Relaxed structures: Pm-3m CsBr(110) on R-3c AlF3(10-14)

4 cells of CsBr(110) on 3 of AlF3(10-14), with [001] along [3-2-1-1]; the film is strained by −0.7% and −2.8% in the plane and +1.1% along its normal. The learned potential PET-MAD placed the film on the substrate, for up to three pairs of terminations. DFT then relaxed up to 6 Å on each side of the interface, with the rest of the substrate held and the rest of the film rigid, and the same atoms of each slab alone.

The interface (48 Al, 24 Br, 24 Cs and 144 F atoms), relaxed in r2SCAN+rVV10:
240
Lattice="4.7951 6.9255 0 -9.5902 6.9255 0 0 0 51.2" pbc="T T F"
F -6.472 4.708 6.576
F -1.677 4.708 6.576
F 3.118 4.708 6.576
F -7.95 8.185 6.597
F -3.155 8.185 6.597
F 1.64 8.185 6.597
Al -2.356 4.495 8.061
Al 2.439 4.495 8.061
Al -7.239 7.963 8.066
Al -2.444 7.963 8.066
Al 2.352 7.963 8.066
Al -2.356 11.421 8.061
F -1.898 2.757 8.166
F -7.683 6.22 8.164
F -2.888 6.22 8.164
F 1.907 6.22 8.164
F -6.693 9.682 8.166
F -1.898 9.682 8.166
F -3.872 4.078 8.925
F 0.923 4.078 8.925
F -5.718 7.545 8.925
F -0.922 7.545 8.925
F 3.873 7.545 8.925
F -3.872 11.003 8.925
F -6.195 4.795 9.525
F -1.4 4.795 9.525
F -8.187 8.257 9.534
F -3.392 8.257 9.534
F 1.403 8.257 9.534
F -6.195 11.721 9.525
Al -0.022 0.869 10.492
F -0.504 2.608 10.513
Al -4.774 4.331 10.49
Al 0.021 4.331 10.49
F -4.295 6.071 10.512
F 0.501 6.071 10.512
Al -4.818 7.795 10.492
Al -0.022 7.795 10.492
F -5.299 9.534 10.513
F -0.504 9.534 10.513
Al -4.774 11.257 10.49
F -4.295 12.996 10.512
F -3.325 3.912 11.459
F 1.47 3.912 11.459
F -6.269 7.375 11.457
F -1.473 7.375 11.457
F 3.322 7.375 11.457
F -3.325 10.837 11.459
F -5.729 4.591 12.007
F -0.934 4.591 12.007
F -8.658 8.054 12.009
F -3.863 8.054 12.009
F 0.932 8.054 12.009
F -5.729 11.517 12.007
F -1.913 2.445 12.986
Al -2.398 4.176 12.986
Al 2.398 4.176 12.986
F -7.677 5.907 12.986
F -2.882 5.907 12.986
F 1.913 5.907 12.986
Al -7.193 7.639 12.986
Al -2.398 7.639 12.986
Al 2.398 7.639 12.986
F -6.708 9.37 12.986
F -1.913 9.37 12.986
Al -2.398 11.101 12.986
F -3.839 3.769 13.981
F 0.956 3.769 13.981
F -5.752 7.232 13.981
F -0.956 7.232 13.981
F 3.839 7.232 13.981
F -3.839 10.695 13.981
F -1.441 4.44 14.485
F -8.149 7.903 14.485
F -3.354 7.903 14.485
F 1.441 7.903 14.485
F -6.236 11.366 14.485
F -1.441 11.366 14.485
Al 0 0.571 15.48
F -0.484 2.302 15.48
Al -4.795 4.033 15.48
Al 0 4.033 15.48
F -4.311 5.765 15.48
F 0.485 5.765 15.48
Al -4.795 7.496 15.48
Al 0 7.496 15.48
F -5.28 9.227 15.48
F -0.484 9.228 15.48
Al -4.795 10.959 15.48
F -4.311 12.69 15.48
F -3.354 3.627 16.475
F 1.441 3.627 16.475
F -6.236 7.089 16.475
F -1.441 7.089 16.475
F 3.354 7.089 16.475
F -3.354 10.552 16.475
F -5.752 4.298 16.979
F -0.956 4.298 16.979
F -8.634 7.76 16.979
F -3.839 7.76 16.979
F 0.957 7.76 16.979
F -5.752 11.223 16.979
F -1.913 2.159 17.975
Al -2.398 3.891 17.975
Al 2.398 3.891 17.975
F -7.677 5.622 17.975
F -2.882 5.622 17.975
F 1.913 5.622 17.975
Al -7.193 7.354 17.975
Al -2.398 7.354 17.975
Al 2.398 7.354 17.975
F -6.708 9.085 17.975
F -1.913 9.085 17.975
Al -2.398 10.816 17.975
F -3.839 3.484 18.97
F 0.957 3.484 18.97
F -5.752 6.947 18.97
F -0.956 6.947 18.97
F 3.839 6.947 18.97
F -3.839 10.409 18.97
F -1.441 4.155 19.474
F -8.149 7.618 19.474
F -3.354 7.618 19.474
F 1.441 7.618 19.474
F -6.236 11.08 19.474
F -1.441 11.08 19.474
Al 0 0.285 20.469
F -0.484 2.017 20.469
Al -4.795 3.748 20.469
Al 0 3.748 20.469
F -4.311 5.479 20.469
F 0.484 5.479 20.469
Al -4.795 7.211 20.469
Al 0 7.211 20.469
F -5.28 8.942 20.469
F -0.485 8.942 20.469
Al -4.795 10.674 20.469
F -4.311 12.405 20.469
F -1.455 6.774 21.414
F -3.311 10.265 21.376
F -3.365 3.344 21.505
F 1.453 3.33 21.466
F -6.232 6.807 21.485
F 3.349 6.814 21.487
F -0.95 3.995 21.996
F -8.642 7.481 21.993
F -3.828 7.457 21.969
F 0.936 7.49 21.958
F -5.729 10.932 21.989
F -0.945 10.979 21.966
F 1.907 5.313 22.942
Al -2.341 7.06 22.943
F -1.868 8.81 22.877
Al -2.402 10.523 22.881
F -2.928 12.259 22.912
F -1.928 1.867 22.986
Al -2.39 3.604 23.014
Al 2.415 3.601 22.969
F -2.88 5.328 22.979
Al -7.203 7.056 22.983
Al 2.33 7.069 22.984
F -6.705 8.785 22.976
F -3.878 10.049 23.768
F -0.922 6.619 23.885
F 0.994 3.182 23.971
F 3.745 6.602 23.998
F -3.799 3.175 24.053
F -5.819 6.616 24.05
F -3.304 7.412 24.424
F -1.585 10.847 24.437
F -8.146 7.29 24.544
F 1.377 7.289 24.458
F -6.253 10.766 24.535
F -1.455 3.852 24.564
F -0.592 8.699 25.248
F -4.331 5.17 25.294
Al -4.686 10.295 25.299
F -4.365 12.06 25.346
F -0.507 1.722 25.383
Al 0.054 3.457 25.433
Al -4.663 6.936 25.392
Al 4.742 6.896 25.4
F -5.357 8.623 25.369
Al -0.17 10.404 25.38
F 0.427 5.191 25.514
Al -0.119 6.953 25.555
F -1.569 6.614 26.36
F -3.564 9.936 26.469
F 0.934 3.116 26.817
F 4.298 6.728 26.985
F -4.564 6.921 27.042
F -0.451 10.527 27.014
Br 1.206 7.708 27.467
Cs -2.421 8.444 28.773
Cs 2.421 4.836 29.186
Cs 0.051 1.461 29.35
Br -1.273 4.785 29.33
Cs -4.86 5.171 29.426
Br -6.046 8.511 29.428
Br -3.593 11.893 29.409
Br -1.13 10.056 32.244
Cs -0.094 6.62 32.325
Br 3.464 6.745 32.261
Cs -4.761 10.157 32.314
Br 1.192 3.237 32.395
Cs -2.386 3.281 32.438
Cs -7.231 6.693 32.367
Br -3.618 6.712 32.412
Cs -0.018 1.501 35.396
Cs -4.813 4.963 35.396
Br -1.217 4.963 35.396
Cs 2.38 4.963 35.396
Br -6.012 8.426 35.396
Cs -2.416 8.426 35.396
Br 1.181 8.426 35.396
Br -3.614 11.889 35.396
Cs -2.416 3.232 38.449
Br 1.181 3.232 38.449
Cs -7.211 6.695 38.449
Br -3.614 6.695 38.449
Cs -0.018 6.695 38.449
Br 3.578 6.695 38.449
Cs -4.813 10.158 38.449
Br -1.217 10.158 38.449
Cs -0.011 1.506 41.511
Cs -4.806 4.968 41.511
Br -1.216 4.963 41.527
Cs 2.386 4.968 41.511
Br -6.011 8.426 41.527
Cs -2.409 8.431 41.511
Br 1.182 8.426 41.527
Br -3.613 11.889 41.527
Cs -2.418 3.233 44.558
Br 1.178 3.234 44.579
Cs -7.213 6.696 44.558
Br -3.618 6.697 44.579
Cs -0.02 6.696 44.558
Br 3.575 6.697 44.579
Cs -4.815 10.159 44.558
Br -1.22 10.159 44.579

The strained slab of Pm-3m CsBr(110) alone (24 Br and 24 Cs atoms), relaxed in r2SCAN+rVV10:
48
Lattice="4.7951 6.9255 0 -9.5902 6.9255 0 0 0 28.8" pbc="T T F"
Br -1.21 4.994 6.746
Br -6.006 8.455 6.739
Br 1.185 8.459 6.745
Br -3.609 11.918 6.744
Cs -0.006 1.529 6.764
Cs -4.805 4.997 6.755
Cs 2.389 4.994 6.753
Cs -2.405 8.455 6.758
Cs -2.409 3.257 9.821
Br 1.189 3.26 9.8
Cs -7.193 6.718 9.81
Br -3.601 6.724 9.802
Cs 0.001 6.723 9.807
Br 3.592 6.719 9.796
Cs -4.805 10.18 9.812
Br -1.21 10.187 9.794
Cs -0.002 1.524 12.878
Cs -4.798 4.986 12.878
Br -1.201 4.986 12.878
Cs 2.395 4.986 12.878
Br -5.996 8.449 12.878
Cs -2.4 8.449 12.878
Br 1.196 8.449 12.878
Br -3.599 11.912 12.878
Cs -2.4 3.255 15.931
Br 1.196 3.255 15.931
Cs -7.195 6.718 15.931
Br -3.599 6.718 15.931
Cs -0.002 6.718 15.931
Br 3.594 6.718 15.931
Cs -4.798 10.181 15.931
Br -1.201 10.181 15.931
Cs 0.004 1.528 18.993
Cs -4.791 4.991 18.993
Br -1.2 4.986 19.009
Cs 2.402 4.991 18.993
Br -5.995 8.449 19.009
Br 1.198 8.449 19.009
Cs -2.393 8.454 18.993
Br -3.598 11.912 19.009
Cs -2.402 3.256 22.041
Cs -7.197 6.719 22.041
Cs -0.004 6.719 22.041
Cs -4.8 10.182 22.041
Br 1.193 3.257 22.061
Br -3.602 6.72 22.061
Br 3.591 6.72 22.061
Br -1.204 10.182 22.061

The interface (48 Al, 24 Br, 24 Cs and 144 F atoms), relaxed in r2SCAN+rVV10:
240
Lattice="4.7951 6.9255 0 -9.5902 6.9255 0 0 0 51.84" pbc="T T F"
F -7.52 8.033 6.745
F -2.725 8.033 6.745
F 2.07 8.033 6.745
F -6.388 4.782 6.981
F -1.593 4.782 6.981
F 3.202 4.782 6.981
Al -2.384 4.502 8.412
Al 2.411 4.502 8.412
Al -7.21 7.926 8.355
Al -2.415 7.926 8.355
Al 2.38 7.926 8.355
Al -2.384 11.427 8.412
F -1.961 2.754 8.475
F -7.77 6.205 8.496
F -2.975 6.205 8.496
F 1.82 6.205 8.496
F -6.757 9.68 8.475
F -1.961 9.68 8.475
F -3.915 4.073 9.249
F 0.88 4.073 9.249
F -3.915 10.998 9.249
F -5.715 7.532 9.25
F -0.92 7.532 9.25
F 3.875 7.532 9.25
F -8.21 8.252 9.802
F -3.415 8.252 9.802
F 1.381 8.252 9.802
F -6.23 4.785 9.882
F -1.435 4.785 9.882
F -6.23 11.711 9.882
Al -0.018 0.862 10.815
F -0.512 2.594 10.834
Al -4.783 4.321 10.825
Al 0.012 4.321 10.825
F -4.305 6.06 10.847
F 0.49 6.06 10.847
Al -4.813 7.787 10.815
Al -0.018 7.787 10.815
F -5.307 9.52 10.834
F -0.512 9.52 10.834
Al -4.783 11.247 10.825
F -4.305 12.986 10.847
F -3.314 3.909 11.784
F 1.481 3.909 11.784
F -6.276 7.38 11.783
F -1.481 7.38 11.783
F 3.314 7.38 11.783
F -3.314 10.834 11.784
F -5.738 4.587 12.338
F -0.943 4.587 12.338
F -8.633 8.061 12.313
F -3.838 8.061 12.313
F 0.957 8.061 12.313
F -5.738 11.512 12.338
F -1.913 2.445 13.318
Al -2.398 4.176 13.318
Al 2.398 4.176 13.318
F -7.677 5.907 13.318
F -2.882 5.907 13.318
F 1.913 5.907 13.318
Al -7.193 7.639 13.318
Al -2.398 7.639 13.318
Al 2.398 7.639 13.318
F -6.708 9.37 13.318
F -1.913 9.37 13.318
Al -2.398 11.101 13.318
F -3.839 3.769 14.313
F 0.956 3.769 14.313
F -5.752 7.232 14.313
F -0.956 7.232 14.313
F 3.839 7.232 14.313
F -3.839 10.695 14.313
F -1.441 4.44 14.818
F -8.149 7.903 14.818
F -3.354 7.903 14.818
F 1.441 7.903 14.818
F -6.236 11.366 14.818
F -1.441 11.366 14.818
Al 0 0.571 15.813
F -0.484 2.302 15.813
Al -4.795 4.033 15.813
Al 0 4.033 15.813
F -4.311 5.765 15.813
F 0.485 5.765 15.813
Al -4.795 7.496 15.813
Al 0 7.496 15.813
F -5.28 9.227 15.813
F -0.484 9.228 15.813
Al -4.795 10.959 15.813
F -4.311 12.69 15.813
F -3.354 3.627 16.808
F 1.441 3.627 16.808
F -6.236 7.089 16.808
F -1.441 7.089 16.808
F 3.354 7.089 16.808
F -3.354 10.552 16.808
F -5.752 4.298 17.312
F -0.956 4.298 17.312
F -8.634 7.76 17.312
F -3.839 7.76 17.312
F 0.957 7.76 17.312
F -5.752 11.223 17.312
F -1.913 2.159 18.307
Al -2.398 3.891 18.307
Al 2.398 3.891 18.307
F -7.677 5.622 18.307
F -2.882 5.622 18.307
F 1.913 5.622 18.307
Al -7.193 7.354 18.307
Al -2.398 7.354 18.307
Al 2.398 7.354 18.307
F -6.708 9.085 18.307
F -1.913 9.085 18.307
Al -2.398 10.816 18.307
F -3.839 3.484 19.302
F 0.957 3.484 19.302
F -5.752 6.947 19.302
F -0.956 6.947 19.302
F 3.839 6.947 19.302
F -3.839 10.409 19.302
F -1.441 4.155 19.806
F -8.149 7.618 19.806
F -3.354 7.618 19.806
F 1.441 7.618 19.806
F -6.236 11.08 19.806
F -1.441 11.08 19.806
Al 0 0.285 20.802
F -0.484 2.017 20.802
Al -4.795 3.748 20.802
Al 0 3.748 20.802
F -4.311 5.479 20.802
F 0.484 5.479 20.802
Al -4.795 7.211 20.802
Al 0 7.211 20.802
F -5.28 8.942 20.802
F -0.485 8.942 20.802
Al -4.795 10.674 20.802
F -4.311 12.405 20.802
F -3.313 3.342 21.711
F 3.338 6.774 21.748
F 1.426 3.334 21.841
F -6.237 6.812 21.828
F -1.432 6.811 21.831
F -3.345 10.259 21.805
F -0.934 4.046 22.307
F -8.656 7.489 22.296
F -3.85 7.498 22.334
F 0.979 7.462 22.3
F -5.738 10.921 22.337
F -0.925 10.926 22.331
F -1.865 1.887 23.201
Al -2.399 3.602 23.214
F -2.922 5.341 23.25
Al 2.404 3.605 23.349
F 1.922 5.333 23.312
Al -7.26 7.072 23.324
Al -2.409 7.063 23.32
Al 2.46 7.064 23.279
F -6.715 8.794 23.329
F -1.911 8.79 23.314
Al -2.378 10.531 23.306
F -2.894 12.241 23.284
F -3.872 3.126 24.108
F 3.878 6.637 24.229
F -5.838 6.62 24.338
F -3.787 10.112 24.324
F 0.998 3.174 24.401
F -1.027 6.628 24.394
F -1.591 3.933 24.777
F -8.206 7.297 24.805
F 1.498 7.413 24.766
F -3.345 7.304 24.881
F -6.255 10.782 24.906
F -1.455 10.767 24.875
F -0.593 1.781 25.598
F 0.467 5.179 25.635
Al 0.114 10.305 25.633
Al -0.175 3.489 25.718
F -4.36 5.143 25.695
Al -4.841 6.906 25.738
Al 0.133 6.944 25.731
F -0.556 8.634 25.699
F -5.3 8.655 25.695
Al -4.747 10.392 25.77
F -4.363 12.125 25.845
Al 4.68 6.962 25.897
F 3.228 6.623 26.703
F -3.574 3.025 26.822
F -3.928 10.066 27.195
F -5.284 6.745 27.327
F -0.459 3.612 27.355
F 0.212 6.925 27.385
Br -8.395 7.713 27.802
Cs 2.321 8.451 29.13
Cs -2.455 11.765 29.566
Cs -4.839 8.407 29.706
Br -6.149 11.756 29.733
Br -3.681 4.976 29.781
Cs -0.154 5.189 29.782
Br -1.331 8.516 29.777
Br -1.221 3.155 32.618
Br -6.219 6.769 32.632
Cs -2.53 6.714 32.732
Cs -0.058 10.173 32.681
Cs -4.982 13.571 32.714
Br 1.08 6.733 32.788
Cs -7.273 10.233 32.815
Br -3.693 10.181 32.769
Br -3.708 4.985 35.77
Cs -0.111 4.985 35.77
Br -8.503 8.447 35.77
Cs -4.906 8.447 35.77
Br -1.31 8.447 35.77
Cs 2.286 8.447 35.77
Br -6.105 11.91 35.77
Cs -2.509 11.91 35.77
Br -1.31 3.253 38.822
Br -6.105 6.716 38.822
Cs -2.509 6.716 38.822
Br 1.088 6.716 38.822
Cs -7.304 10.179 38.822
Br -3.708 10.179 38.822
Cs -0.111 10.179 38.822
Cs -4.906 13.641 38.822
Br -3.706 4.985 41.901
Cs -0.105 4.989 41.885
Br -8.502 8.447 41.901
Br -1.309 8.447 41.901
Cs -4.9 8.452 41.885
Cs 2.293 8.452 41.885
Br -6.104 11.91 41.901
Cs -2.502 11.915 41.885
Cs -2.511 6.717 44.932
Cs -7.306 10.18 44.932
Cs -0.113 10.18 44.932
Cs -4.908 13.643 44.932
Br -1.313 3.255 44.953
Br -6.109 6.718 44.953
Br 1.084 6.718 44.953
Br -3.711 10.181 44.953

The interface (48 Al, 24 Br, 24 Cs and 144 F atoms), relaxed in r2SCAN+rVV10:
240
Lattice="4.7951 6.9255 0 -9.5902 6.9255 0 0 0 51.84" pbc="T T F"
F -1.966 4.644 6.76
F 2.829 4.644 6.76
F -7.792 8.148 6.823
F -2.997 8.148 6.823
F 1.798 8.148 6.823
F -1.966 11.57 6.76
Al -2.4 4.487 8.332
Al 2.395 4.487 8.332
Al -7.208 7.962 8.346
Al -2.413 7.962 8.346
Al 2.382 7.962 8.346
Al -2.4 11.413 8.332
F -1.89 2.762 8.464
F -7.676 6.228 8.467
F -2.881 6.228 8.467
F 1.914 6.228 8.467
F -6.686 9.688 8.464
F -1.89 9.688 8.464
F -3.899 4.067 9.198
F 0.896 4.067 9.198
F -5.689 7.54 9.197
F -0.893 7.54 9.197
F 3.902 7.54 9.197
F -3.899 10.992 9.198
F -6.201 4.794 9.778
F -1.406 4.794 9.778
F -8.18 8.264 9.804
F -3.385 8.264 9.804
F 1.41 8.264 9.804
F -6.201 11.719 9.778
Al -0.01 0.865 10.765
F -0.499 2.599 10.795
Al -4.788 4.33 10.761
Al 0.007 4.33 10.761
F -4.29 6.067 10.784
F 0.505 6.067 10.784
Al -4.806 7.79 10.765
Al -0.011 7.79 10.765
F -5.294 9.525 10.795
F -0.499 9.525 10.795
Al -4.788 11.255 10.761
F -4.29 12.992 10.784
F -3.332 3.915 11.736
F 1.463 3.915 11.736
F -6.263 7.362 11.728
F -1.468 7.362 11.728
F 3.327 7.362 11.728
F -3.332 10.84 11.736
F -5.745 4.593 12.27
F -0.95 4.593 12.27
F -8.654 8.051 12.279
F -3.859 8.051 12.279
F 0.936 8.051 12.279
F -5.745 11.519 12.27
F -1.913 2.445 13.257
Al -2.398 4.176 13.257
Al 2.398 4.176 13.257
F -7.677 5.907 13.257
F -2.882 5.907 13.257
F 1.913 5.907 13.257
Al -7.193 7.639 13.257
Al -2.398 7.639 13.257
Al 2.398 7.639 13.257
F -6.708 9.37 13.257
F -1.913 9.37 13.257
Al -2.398 11.101 13.257
F -3.839 3.769 14.252
F 0.956 3.769 14.252
F -5.752 7.232 14.252
F -0.956 7.232 14.252
F 3.839 7.232 14.252
F -3.839 10.695 14.252
F -1.441 4.44 14.756
F -8.149 7.903 14.756
F -3.354 7.903 14.756
F 1.441 7.903 14.756
F -6.236 11.366 14.756
F -1.441 11.366 14.756
Al 0 0.571 15.751
F -0.484 2.302 15.751
Al -4.795 4.033 15.751
Al 0 4.033 15.751
F -4.311 5.765 15.751
F 0.485 5.765 15.751
Al -4.795 7.496 15.751
Al 0 7.496 15.751
F -5.28 9.227 15.751
F -0.484 9.228 15.751
Al -4.795 10.959 15.751
F -4.311 12.69 15.751
F -3.354 3.627 16.746
F 1.441 3.627 16.746
F -6.236 7.089 16.746
F -1.441 7.089 16.746
F 3.354 7.089 16.746
F -3.354 10.552 16.746
F -5.752 4.298 17.25
F -0.956 4.298 17.25
F -8.634 7.76 17.25
F -3.839 7.76 17.25
F 0.957 7.76 17.25
F -5.752 11.223 17.25
F -1.913 2.159 18.246
Al -2.398 3.891 18.246
Al 2.398 3.891 18.246
F -7.677 5.622 18.246
F -2.882 5.622 18.246
F 1.913 5.622 18.246
Al -7.193 7.354 18.246
Al -2.398 7.354 18.246
Al 2.398 7.354 18.246
F -6.708 9.085 18.246
F -1.913 9.085 18.246
Al -2.398 10.816 18.246
F -3.839 3.484 19.241
F 0.957 3.484 19.241
F -5.752 6.947 19.241
F -0.956 6.947 19.241
F 3.839 6.947 19.241
F -3.839 10.409 19.241
F -1.441 4.155 19.745
F -8.149 7.618 19.745
F -3.354 7.618 19.745
F 1.441 7.618 19.745
F -6.236 11.08 19.745
F -1.441 11.08 19.745
Al 0 0.285 20.74
F -0.484 2.017 20.74
Al -4.795 3.748 20.74
Al 0 3.748 20.74
F -4.311 5.479 20.74
F 0.484 5.479 20.74
Al -4.795 7.211 20.74
Al 0 7.211 20.74
F -5.28 8.942 20.74
F -0.485 8.942 20.74
Al -4.795 10.674 20.74
F -4.311 12.405 20.74
F -3.331 3.315 21.689
F 1.442 3.332 21.716
F -6.25 6.783 21.69
F -1.436 6.815 21.762
F 3.365 6.806 21.759
F -3.365 10.273 21.775
F -8.615 7.455 22.243
F -3.862 7.5 22.225
F -5.753 10.963 22.244
F -0.934 4.011 22.263
F 0.957 7.486 22.258
F -0.935 10.927 22.265
F -1.903 1.868 23.23
Al -2.411 3.601 23.196
Al 2.387 3.604 23.206
F -2.905 5.318 23.178
F 1.877 5.342 23.205
Al -7.125 7.055 23.222
Al -2.466 7.072 23.249
F -6.68 8.812 23.174
F -1.916 8.794 23.248
F -2.873 12.251 23.237
Al 2.397 7.065 23.253
Al -2.372 10.531 23.28
F 0.975 3.129 24.226
F -3.843 3.157 24.163
F -5.71 6.62 24.171
F -1.061 6.628 24.284
F 3.779 6.603 24.322
F -3.772 10.094 24.325
F -3.42 7.289 24.715
F -8.07 7.382 24.708
F -6.331 10.856 24.739
F -1.56 3.869 24.777
F 1.461 7.357 24.794
F -1.441 10.776 24.831
F 0.456 5.174 25.502
F -0.489 1.693 25.564
Al -0.075 3.449 25.618
F -5.354 8.695 25.553
F -4.293 12.088 25.587
Al -4.701 3.432 25.682
Al -9.448 6.927 25.656
Al -0.014 6.92 25.662
F -0.532 8.65 25.67
Al -4.911 10.396 25.661
F -4.362 5.168 25.788
Al -4.879 6.937 25.843
F -6.328 6.625 26.668
F -3.64 3.034 26.922
F 0.113 3.422 27.255
F -0.243 6.743 27.294
F -9.343 6.945 27.304
F -5.209 10.509 27.293
Br -3.466 7.626 27.688
Cs -7.011 8.4 29.134
Cs -1.869 4.694 29.344
Br -5.676 4.643 29.546
Cs 0.499 8.288 29.697
Cs -4.445 11.986 29.719
Br 1.655 4.896 29.812
Br -0.862 1.433 29.971
Cs -4.476 6.479 32.631
Br -0.932 6.626 32.573
Br -5.511 9.917 32.551
Br -3.21 3.125 32.748
Cs 0.435 3.141 32.717
Br -7.996 6.577 32.746
Cs 2.766 6.556 32.777
Cs -1.977 10.084 32.772
Br -0.81 1.377 35.748
Br -5.605 4.839 35.748
Cs -2.009 4.839 35.748
Br 1.588 4.839 35.748
Cs -6.804 8.302 35.748
Br -3.207 8.302 35.748
Cs 0.389 8.302 35.748
Cs -4.406 11.765 35.748
Br -3.207 3.108 38.8
Cs 0.389 3.108 38.8
Br -8.002 6.571 38.8
Cs -4.406 6.571 38.8
Br -0.81 6.571 38.8
Cs 2.787 6.571 38.8
Br -5.605 10.033 38.8
Cs -2.009 10.033 38.8
Br -0.808 1.376 41.879
Br -5.604 4.839 41.879
Cs -2.002 4.844 41.863
Br 1.589 4.839 41.879
Cs -6.797 8.307 41.863
Br -3.206 8.302 41.879
Cs 0.396 8.307 41.863
Cs -4.399 11.77 41.863
Br -3.211 3.11 44.931
Cs 0.387 3.109 44.91
Br -8.006 6.572 44.931
Cs -4.408 6.572 44.91
Br -0.813 6.572 44.931
Cs 2.785 6.572 44.91
Br -5.608 10.035 44.931
Cs -2.011 10.035 44.91
